Relaxed structures from a DFT study of gaseous In(tBu)3; name: tris(tert-butyl)indium

They can include metastable forms and fragments. An ion may have rearranged or come apart. Learned potentials proposed many of the starting structures.

The neutral form of In(tBu)3 (12 C, 27 H and 1 In atoms, singlet), relaxed in ωB97X-D3(BJ):
40
pbc="F F F"
In -0.041 -0.162 -0.043
C 2.321 -1.969 0.769
C 2.092 -0.618 0.081
C 2.707 0.503 0.933
C 2.757 -0.63 -1.298
H 1.886 -2.805 0.194
H 1.888 -1.999 1.781
H 3.405 -2.176 0.87
H 2.265 0.547 1.943
H 2.578 1.496 0.468
H 3.796 0.347 1.062
H 3.849 -0.799 -1.203
H 2.359 -1.432 -1.941
H 2.62 0.323 -1.835
C -0.504 -0.223 -3.091
C -0.868 0.659 -1.891
C -2.389 0.816 -1.818
C -0.221 2.042 -2.056
H -0.889 0.221 -4.032
H 0.585 -0.339 -3.207
H -0.941 -1.233 -3.01
H -2.777 1.295 -2.739
H -2.703 1.444 -0.968
H -2.9 -0.156 -1.717
H -0.468 2.719 -1.219
H -0.576 2.535 -2.983
H 0.879 1.982 -2.123
C -2.608 -0.904 1.497
C -1.267 -0.211 1.764
C -0.553 -0.914 2.922
C -1.514 1.259 2.136
H -2.477 -1.963 1.216
H -3.177 -0.412 0.692
H -3.243 -0.886 2.406
H -0.37 -1.979 2.708
H 0.42 -0.45 3.155
H -1.167 -0.867 3.844
H -0.574 1.796 2.353
H -2.035 1.809 1.334
H -2.144 1.335 3.044

The cation of In(tBu)3 (12 C, 27 H and 1 In atoms, charge +1, doublet), relaxed in ωB97X-D3(BJ):
40
pbc="F F F"
In -0.228 0.019 -0.274
C 2.863 0.095 0.789
C 1.597 -0.367 1.453
C 0.938 0.587 2.418
C 1.526 -1.831 1.781
H 2.822 1.145 0.471
H 3.689 0.015 1.524
H 3.145 -0.537 -0.067
H 1.547 0.636 3.342
H -0.065 0.253 2.73
H 0.885 1.617 2.031
H 2.26 -2.042 2.584
H 0.542 -2.137 2.159
H 1.806 -2.467 0.927
C -2.908 -0.934 -0.856
C -1.797 -1.408 0.098
C -1.347 -2.822 -0.281
C -2.287 -1.344 1.546
H -3.255 0.088 -0.629
H -2.597 -0.963 -1.914
H -3.783 -1.6 -0.759
H -0.557 -3.206 0.381
H -2.205 -3.513 -0.199
H -0.985 -2.883 -1.32
H -1.53 -1.689 2.267
H -2.605 -0.329 1.838
H -3.166 -2.003 1.664
C -0.915 1.965 -2.317
C 0.353 1.702 -1.483
C 1.519 1.329 -2.402
C 0.681 2.929 -0.63
H -0.736 2.818 -2.996
H -1.785 2.227 -1.693
H -1.191 1.104 -2.948
H 1.718 2.164 -3.098
H 1.299 0.443 -3.021
H 2.45 1.139 -1.849
H 1.591 2.796 -0.025
H -0.145 3.206 0.046
H 0.859 3.796 -1.291

The anion of In(tBu)3 (12 C, 27 H and 1 In atoms, charge -1, doublet), relaxed in ωB97X-D3(BJ):
40
pbc="F F F"
In -0.215 -0.843 -0.225
C 2.52 -1.914 0.871
C 2.026 -0.707 0.071
C 2.393 0.574 0.824
C 2.727 -0.703 -1.288
H 2.289 -2.862 0.354
H 2.054 -1.969 1.869
H 3.624 -1.875 1.022
H 1.945 0.603 1.832
H 2.057 1.481 0.292
H 3.496 0.664 0.957
H 3.836 -0.684 -1.171
H 2.476 -1.602 -1.879
H 2.451 0.175 -1.895
C -0.485 -0.047 -3.246
C -0.86 0.552 -1.889
C -2.377 0.743 -1.843
C -0.181 1.916 -1.74
H -0.801 0.618 -4.083
H 0.602 -0.203 -3.344
H -0.968 -1.027 -3.401
H -2.728 1.39 -2.681
H -2.707 1.222 -0.906
H -2.912 -0.219 -1.926
H -0.414 2.395 -0.774
H -0.508 2.62 -2.541
H 0.917 1.84 -1.81
C -2.732 -0.781 1.643
C -1.282 -0.298 1.697
C -0.588 -0.972 2.881
C -1.268 1.219 1.907
H -2.788 -1.875 1.507
H -3.292 -0.323 0.811
H -3.276 -0.532 2.584
H -0.554 -2.069 2.763
H 0.452 -0.624 3.006
H -1.12 -0.757 3.837
H -0.243 1.624 1.951
H -1.797 1.752 1.1
H -1.77 1.499 2.863
